Relaxed structures: Fm-3m Rh(110) on P41212 Ti5Si4(101)

9 cells of Rh(110) on 1 of Ti5Si4(101), with [1-11] along [010]; the film is strained by +1.6% and −0.6% in the plane and +0.0% along its normal. The learned potential PET-MAD placed the film on the substrate, for up to three pairs of terminations. DFT then relaxed up to 6 Å on each side of the interface, with the rest of the substrate held and the rest of the film rigid, and the same atoms of each slab alone.

The interface (Rh81Si32Ti40), relaxed in r2SCAN+rVV10:
153
Lattice="6.6787 0 0 0 13.8591 0 0 0 36" pbc="T T F"
Si 1.12 1.058 6.504
Ti 0.148 3.293 7.148
Si 4.56 11.765 7.095
Ti 3.195 2.244 7.265
Si 1.228 8.623 7.515
Ti 5.639 0.167 7.627
Ti 2.4 13.044 7.792
Ti 0.874 6.043 7.913
Ti 5.518 8.002 8.123
Ti 0.031 10.812 8.194
Ti 3.32 9.952 8.341
Si 3.018 7.373 8.538
Ti 4.515 5.131 8.593
Si 2.105 3.982 8.666
Si 5.223 2.482 8.843
Ti 1.149 1.584 9.122
Si 3.61 0.764 9.294
Si 0.366 13.016 9.462
Ti 4.5 12.253 9.682
Si 2.013 11.335 9.881
Si 6.374 6.437 10.008
Si 5.272 9.823 9.984
Ti 0.054 3.893 10.213
Ti 1.02 8.681 10.266
Ti 2.206 5.833 10.518
Ti 5.685 0.795 10.779
Ti 3.308 2.953 10.817
Ti 4.293 7.644 10.77
Si 4.734 5.101 11.192
Ti 6.66 11.434 11.419
Ti 2.297 13.638 11.354
Si 0.937 1.951 11.747
Ti 3.362 10.48 11.911
Si 5.728 9.156 12.25
Si 4.669 12.774 12.174
Si 2.388 7.855 12.291
Si 1.33 4.238 12.367
Ti 0.057 6.562 12.611
Si 4.298 1.189 12.861
Ti 3.304 5.589 13.109
Ti 5.656 3.383 13.159
Si 1.383 11.914 13.368
Ti 0.955 9.348 13.737
Ti 6.652 0.196 13.753
Ti 2.356 2.365 13.754
Ti 5.526 11.171 14.042
Ti 4.412 8.309 14.442
Ti 3.389 13.084 14.377
Si 5.366 5.694 14.544
Si 2.976 10.525 14.523
Si 1.982 7.207 14.574
Ti 1.206 4.801 14.898
Si 3.754 3.977 14.996
Si 0.269 2.391 15.184
Si 1.905 0.729 15.649
Ti 4.501 1.617 15.621
Si 6.365 9.593 15.892
Si 5.375 13.066 15.89
Ti 1.094 11.871 16.036
Ti 6.625 7.072 16.157
Ti 3.45 6.105 16.363
Ti 5.837 4.147 16.556
Ti 2.164 8.875 16.578
Ti 4.158 10.844 16.584
Ti 2.216 3.155 16.889
Ti 0.167 1.137 17.507
Si 4.575 8.111 17.463
Ti 3.072 13.436 17.583
Si 1.137 5.464 17.844
Si 4.643 2.759 18.128
Si 0.635 10.352 18.101
Si 5.404 12.177 18.159
Rh 0.297 7.953 18.404
Rh 2.775 11.189 18.648
Rh 4.991 5.205 18.65
Rh 2.816 6.868 18.701
Rh 0.752 12.877 18.84
Rh 2.619 1.856 18.9
Rh 0.44 3.455 18.864
Rh 5.075 9.844 18.907
Rh 4.941 0.508 18.977
Rh 2.746 4.384 20.126
Rh 0.496 5.925 20.199
Rh 4.933 7.45 20.24
Rh 0.518 1.25 20.336
Rh 2.738 8.979 20.278
Rh 4.958 2.842 20.391
Rh 0.532 10.518 20.387
Rh 4.895 12.057 20.415
Rh 2.726 13.539 20.372
Rh 2.714 6.661 21.532
Rh 2.713 2.055 21.608
Rh 0.509 3.608 21.582
Rh 4.956 5.163 21.556
Rh 0.5 8.193 21.572
Rh 4.956 9.742 21.632
Rh 2.715 11.257 21.638
Rh 0.503 12.826 21.642
Rh 4.957 0.53 21.655
Rh 2.728 4.374 22.904
Rh 0.508 5.898 22.938
Rh 4.951 7.428 22.937
Rh 2.728 8.957 22.94
Rh 0.501 1.288 22.983
Rh 4.944 2.837 23.007
Rh 0.494 10.499 23.007
Rh 4.961 12.056 23.012
Rh 2.728 13.6 23.002
Rh 4.953 0.507 24.305
Rh 2.726 2.047 24.305
Rh 0.5 3.587 24.305
Rh 4.953 5.127 24.305
Rh 2.726 6.667 24.305
Rh 0.5 8.207 24.305
Rh 4.953 9.747 24.305
Rh 2.726 11.287 24.305
Rh 0.5 12.827 24.305
Rh 0.499 1.278 25.596
Rh 4.952 2.818 25.596
Rh 2.725 4.358 25.596
Rh 0.499 5.898 25.596
Rh 4.952 7.437 25.596
Rh 2.725 8.977 25.596
Rh 0.499 10.517 25.596
Rh 4.952 12.057 25.596
Rh 2.725 13.597 25.596
Rh 4.955 0.51 26.965
Rh 2.728 2.05 26.965
Rh 0.502 3.59 26.965
Rh 4.955 5.13 26.965
Rh 2.728 6.67 26.965
Rh 0.502 8.21 26.965
Rh 4.955 9.749 26.965
Rh 2.728 11.289 26.965
Rh 0.502 12.829 26.965
Rh 0.502 1.279 28.323
Rh 4.955 2.819 28.323
Rh 2.728 4.359 28.323
Rh 0.502 5.898 28.323
Rh 4.955 7.438 28.323
Rh 2.728 8.978 28.323
Rh 0.502 10.518 28.323
Rh 4.955 12.058 28.323
Rh 2.728 13.598 28.323
Rh 4.957 0.506 29.518
Rh 2.73 2.046 29.518
Rh 0.504 3.586 29.518
Rh 4.957 5.125 29.518
Rh 2.73 6.665 29.518
Rh 0.504 8.205 29.518
Rh 4.957 9.745 29.518
Rh 2.73 11.285 29.518
Rh 0.504 12.825 29.518

The strained slab of Fm-3m Rh(110) alone (Rh81), relaxed in r2SCAN+rVV10:
81
Lattice="6.6787 0 0 0 13.8591 0 0 0 24" pbc="T T F"
Rh 4.896 0.502 6.78
Rh 2.669 2.042 6.78
Rh 0.443 3.582 6.78
Rh 4.896 5.122 6.78
Rh 2.669 6.662 6.78
Rh 0.443 8.202 6.78
Rh 4.896 9.742 6.78
Rh 2.669 11.282 6.78
Rh 0.443 12.822 6.78
Rh 0.443 1.272 7.99
Rh 4.895 2.812 7.99
Rh 2.669 4.352 7.99
Rh 0.443 5.892 7.99
Rh 4.895 7.432 7.99
Rh 2.669 8.972 7.99
Rh 0.443 10.512 7.99
Rh 4.895 12.052 7.99
Rh 2.669 13.592 7.99
Rh 4.895 0.503 9.33
Rh 2.669 2.043 9.33
Rh 0.442 3.582 9.33
Rh 4.895 5.122 9.33
Rh 2.669 6.662 9.33
Rh 0.442 8.202 9.33
Rh 4.895 9.742 9.33
Rh 2.669 11.282 9.33
Rh 0.442 12.822 9.33
Rh 0.443 1.273 10.695
Rh 4.895 2.812 10.695
Rh 2.669 4.352 10.695
Rh 0.443 5.892 10.695
Rh 4.895 7.432 10.695
Rh 2.669 8.972 10.695
Rh 0.443 10.512 10.695
Rh 4.895 12.052 10.695
Rh 2.669 13.592 10.695
Rh 4.895 0.502 12.011
Rh 2.669 2.042 12.011
Rh 0.443 3.582 12.011
Rh 4.895 5.122 12.011
Rh 2.669 6.662 12.011
Rh 0.443 8.202 12.011
Rh 4.895 9.742 12.011
Rh 2.669 11.282 12.011
Rh 0.443 12.821 12.011
Rh 0.442 1.273 13.302
Rh 4.894 2.813 13.302
Rh 2.668 4.352 13.302
Rh 0.442 5.892 13.302
Rh 4.894 7.432 13.302
Rh 2.668 8.972 13.302
Rh 0.442 10.512 13.302
Rh 4.894 12.052 13.302
Rh 2.668 13.592 13.302
Rh 4.897 0.505 14.67
Rh 2.671 2.045 14.67
Rh 0.445 3.585 14.67
Rh 4.897 5.125 14.67
Rh 2.671 6.664 14.67
Rh 0.445 8.204 14.67
Rh 4.897 9.744 14.67
Rh 2.671 11.284 14.67
Rh 0.445 12.824 14.67
Rh 0.445 1.274 16.029
Rh 4.897 2.813 16.029
Rh 2.671 4.353 16.029
Rh 0.445 5.893 16.029
Rh 4.897 7.433 16.029
Rh 2.671 8.973 16.029
Rh 0.445 10.513 16.029
Rh 4.897 12.053 16.029
Rh 2.671 13.593 16.029
Rh 4.899 0.501 17.224
Rh 2.673 2.041 17.224
Rh 0.447 3.58 17.224
Rh 4.899 5.12 17.224
Rh 2.673 6.66 17.224
Rh 0.447 8.2 17.224
Rh 4.899 9.74 17.224
Rh 2.673 11.28 17.224
Rh 0.447 12.82 17.224

The interface (Rh81Si32Ti40), relaxed in r2SCAN+rVV10:
153
Lattice="6.6787 0 0 0 13.8591 0 0 0 35.84" pbc="T T F"
Si 1.114 4.258 6.604
Si 5.596 8.911 6.603
Si 2.618 7.827 6.653
Si 4.546 1.144 7.147
Ti 0.228 6.625 7.057
Ti 3.203 5.47 7.278
Si 1.224 11.908 7.634
Ti 5.66 3.372 7.684
Ti 2.386 2.408 7.864
Ti 0.99 9.323 7.896
Ti 5.5 11.181 8.083
Ti 0.006 0.195 8.253
Ti 3.32 13.191 8.391
Ti 4.349 8.358 8.654
Si 2.989 10.679 8.724
Si 5.264 5.718 8.831
Si 2.041 7.149 8.845
Ti 1.142 4.79 9.192
Si 3.617 3.998 9.344
Si 0.362 2.38 9.538
Ti 4.498 1.616 9.744
Si 2.007 0.698 9.946
Si 6.375 9.644 10.04
Si 5.266 13.024 10.028
Ti 0.011 7.093 10.323
Ti 1.014 11.9 10.357
Ti 2.188 9.058 10.608
Ti 5.675 4.03 10.831
Ti 3.319 6.163 10.901
Ti 4.312 10.855 10.864
Si 4.728 8.324 11.265
Ti 2.302 2.998 11.414
Ti 6.654 0.788 11.486
Si 0.937 5.164 11.815
Ti 3.357 13.703 11.976
Si 4.669 2.134 12.241
Si 5.728 12.375 12.317
Si 1.341 7.487 12.399
Si 2.386 11.198 12.411
Ti 0.051 9.802 12.638
Si 4.295 4.4 12.883
Ti 5.642 6.622 13.145
Ti 3.282 8.886 13.145
Si 1.418 1.234 13.46
Ti 6.631 3.395 13.729
Ti 2.352 5.572 13.743
Ti 0.878 12.61 14.006
Ti 5.551 0.539 14.205
Ti 3.459 2.428 14.467
Ti 4.449 11.523 14.475
Si 5.366 8.951 14.568
Si 1.957 10.483 14.665
Si 3.058 13.757 14.762
Si 3.744 7.188 14.919
Ti 1.187 8.026 14.905
Si 0.232 5.611 15.127
Si 1.823 3.917 15.544
Ti 4.475 4.819 15.542
Ti 1.084 1.134 16.108
Si 5.536 2.569 16.078
Ti 3.381 9.239 16.299
Ti 6.673 10.233 16.279
Si 6.266 12.776 16.325
Ti 5.748 7.315 16.494
Ti 2.199 6.275 16.749
Ti 4.292 0.589 16.932
Ti 2.229 12.228 16.983
Ti 0.096 4.441 17.455
Ti 2.684 2.872 17.599
Si 1.152 8.409 17.671
Si 4.593 10.876 17.681
Si 4.481 5.839 17.949
Rh 0.041 1.985 18.326
Rh 0.16 11.52 18.446
Rh 2.265 0.534 18.533
Rh 4.644 3.556 18.546
Rh 4.613 8.345 18.529
Rh 2.441 10.053 18.577
Rh 4.619 12.957 18.671
Rh 0.114 6.644 18.776
Rh 2.349 5.106 18.858
Rh 2.382 7.572 19.945
Rh 0.141 9.13 19.941
Rh 4.523 1.359 20.017
Rh 2.323 12.188 20.024
Rh 0.117 13.707 20.033
Rh 2.232 2.823 20.065
Rh 0.122 4.374 20.082
Rh 4.581 10.598 20.091
Rh 4.585 5.996 20.196
Rh 2.348 9.856 21.339
Rh 0.124 11.386 21.318
Rh 2.326 0.593 21.352
Rh 0.062 2.11 21.351
Rh 4.535 3.652 21.373
Rh 2.326 5.217 21.43
Rh 0.126 6.769 21.394
Rh 4.578 8.316 21.362
Rh 4.556 12.917 21.374
Rh 4.549 1.363 22.707
Rh 2.34 7.547 22.691
Rh 0.132 9.08 22.684
Rh 4.572 10.61 22.741
Rh 2.334 12.145 22.719
Rh 0.105 13.679 22.702
Rh 2.319 2.901 22.757
Rh 0.094 4.445 22.753
Rh 4.551 5.995 22.779
Rh 2.332 0.599 24.061
Rh 0.106 2.139 24.061
Rh 4.558 3.679 24.061
Rh 2.332 5.219 24.061
Rh 0.106 6.759 24.061
Rh 4.558 8.299 24.061
Rh 2.332 9.839 24.061
Rh 0.106 11.379 24.061
Rh 4.558 12.918 24.061
Rh 4.557 1.37 25.352
Rh 2.331 2.91 25.352
Rh 0.105 4.449 25.352
Rh 4.557 5.989 25.352
Rh 2.331 7.529 25.352
Rh 0.105 9.069 25.352
Rh 4.557 10.609 25.352
Rh 2.331 12.149 25.352
Rh 0.105 13.689 25.352
Rh 2.334 0.602 26.721
Rh 0.108 2.142 26.721
Rh 4.56 3.682 26.721
Rh 2.334 5.221 26.721
Rh 0.108 6.761 26.721
Rh 4.56 8.301 26.721
Rh 2.334 9.841 26.721
Rh 0.108 11.381 26.721
Rh 4.56 12.921 26.721
Rh 4.56 1.371 28.079
Rh 2.334 2.91 28.079
Rh 0.108 4.45 28.079
Rh 4.56 5.99 28.079
Rh 2.334 7.53 28.079
Rh 0.108 9.07 28.079
Rh 4.56 10.61 28.079
Rh 2.334 12.15 28.079
Rh 0.108 13.69 28.079
Rh 2.336 0.598 29.274
Rh 0.11 2.137 29.274
Rh 4.562 3.677 29.274
Rh 2.336 5.217 29.274
Rh 0.11 6.757 29.274
Rh 4.562 8.297 29.274
Rh 2.336 9.837 29.274
Rh 0.11 11.377 29.274
Rh 4.562 12.917 29.274

The interface (Rh81Si32Ti40), relaxed in r2SCAN+rVV10:
153
Lattice="6.6787 0 0 0 13.8591 0 0 0 35.84" pbc="T T F"
Si 1.138 4.2 6.52
Si 2.542 7.801 6.558
Ti 0.321 6.521 7.028
Si 4.566 1.106 7.075
Ti 3.208 5.46 7.202
Si 1.218 11.858 7.513
Ti 5.665 3.349 7.606
Ti 2.406 2.374 7.795
Ti 0.951 9.276 7.882
Ti 5.502 11.253 8.103
Ti 0.031 0.172 8.19
Ti 3.312 13.178 8.328
Ti 4.401 8.359 8.505
Si 3.001 10.642 8.586
Si 5.266 5.71 8.735
Si 2.084 7.143 8.785
Ti 1.156 4.778 9.113
Si 3.629 3.985 9.262
Si 0.371 2.37 9.462
Ti 4.504 1.612 9.668
Si 2.013 0.69 9.882
Si 6.355 9.643 9.955
Si 5.264 13.045 9.973
Ti 0.021 7.099 10.209
Ti 1.006 11.896 10.263
Ti 2.192 9.061 10.514
Ti 5.682 4.028 10.751
Ti 3.335 6.151 10.822
Ti 4.3 10.866 10.767
Si 4.716 8.325 11.153
Ti 2.303 2.999 11.334
Ti 6.656 0.789 11.411
Si 0.938 5.167 11.731
Ti 3.363 13.701 11.903
Si 4.669 2.134 12.157
Si 5.728 12.375 12.233
Si 1.33 7.456 12.35
Si 2.388 11.074 12.274
Ti 0.046 9.787 12.562
Si 4.306 4.4 12.828
Ti 5.643 6.611 13.097
Ti 3.283 8.826 13.07
Si 1.456 1.296 13.344
Ti 6.647 3.405 13.717
Ti 2.356 5.567 13.701
Ti 1.015 12.632 13.711
Ti 5.585 0.591 14.048
Ti 4.419 11.523 14.346
Ti 3.471 2.449 14.427
Si 5.348 8.928 14.493
Si 1.967 10.478 14.572
Si 3.083 13.767 14.662
Si 3.737 7.184 14.902
Ti 1.188 8.037 14.854
Si 0.262 5.618 15.109
Ti 4.5 4.831 15.541
Si 1.877 3.939 15.567
Si 6.371 12.769 15.794
Ti 1.096 1.184 15.954
Si 5.484 2.553 16.13
Ti 6.607 10.278 16.138
Ti 3.38 9.266 16.26
Ti 5.768 7.329 16.464
Ti 4.403 0.374 16.801
Ti 2.208 6.357 16.783
Ti 2.253 12.173 16.803
Ti 0.163 4.444 17.444
Ti 2.859 2.746 17.545
Si 1.061 8.554 17.694
Si 4.593 10.892 17.681
Si 0.248 13.596 17.937
Si 4.551 5.875 17.976
Rh 0.255 2.058 18.444
Rh 0.231 11.223 18.394
Rh 2.474 0.477 18.542
Rh 4.787 8.333 18.539
Rh 4.761 3.565 18.597
Rh 2.597 9.959 18.648
Rh 2.474 5.054 18.827
Rh 0.27 6.629 18.778
Rh 4.75 12.886 18.803
Rh 2.55 7.508 20.003
Rh 4.69 1.325 20.089
Rh 2.409 2.779 20.092
Rh 0.29 4.331 20.118
Rh 0.305 9.049 20.063
Rh 4.744 10.542 20.145
Rh 2.491 12.096 20.11
Rh 4.755 5.925 20.228
Rh 0.275 13.625 20.217
Rh 2.499 0.535 21.413
Rh 0.25 2.068 21.431
Rh 4.704 3.608 21.424
Rh 0.295 6.707 21.438
Rh 4.75 8.252 21.411
Rh 2.516 9.786 21.406
Rh 0.286 11.315 21.427
Rh 2.491 5.157 21.45
Rh 4.721 12.866 21.465
Rh 2.512 7.481 22.747
Rh 4.722 1.32 22.766
Rh 2.496 2.849 22.809
Rh 0.269 4.387 22.803
Rh 4.72 5.932 22.832
Rh 0.296 9.011 22.77
Rh 4.735 10.545 22.802
Rh 2.505 12.088 22.781
Rh 0.274 13.626 22.833
Rh 2.502 0.539 24.127
Rh 0.276 2.079 24.127
Rh 4.729 3.619 24.127
Rh 2.502 5.159 24.127
Rh 0.276 6.699 24.127
Rh 4.729 8.238 24.127
Rh 2.502 9.778 24.127
Rh 0.276 11.318 24.127
Rh 4.729 12.858 24.127
Rh 4.728 1.309 25.418
Rh 2.501 2.849 25.418
Rh 0.275 4.389 25.418
Rh 4.728 5.929 25.418
Rh 2.501 7.469 25.418
Rh 0.275 9.009 25.418
Rh 4.728 10.549 25.418
Rh 2.501 12.089 25.418
Rh 0.275 13.629 25.418
Rh 2.505 0.541 26.786
Rh 0.278 2.081 26.786
Rh 4.731 3.621 26.786
Rh 2.505 5.161 26.786
Rh 0.278 6.701 26.786
Rh 4.731 8.241 26.786
Rh 2.505 9.781 26.786
Rh 0.278 11.321 26.786
Rh 4.731 12.861 26.786
Rh 4.731 1.31 28.144
Rh 2.505 2.85 28.144
Rh 0.278 4.39 28.144
Rh 4.731 5.93 28.144
Rh 2.505 7.47 28.144
Rh 0.278 9.01 28.144
Rh 4.731 10.55 28.144
Rh 2.505 12.089 28.144
Rh 0.278 13.629 28.144
Rh 2.506 0.537 29.34
Rh 0.28 2.077 29.34
Rh 4.733 3.617 29.34
Rh 2.506 5.157 29.34
Rh 0.28 6.697 29.34
Rh 4.733 8.237 29.34
Rh 2.506 9.777 29.34
Rh 0.28 11.316 29.34
Rh 4.733 12.856 29.34
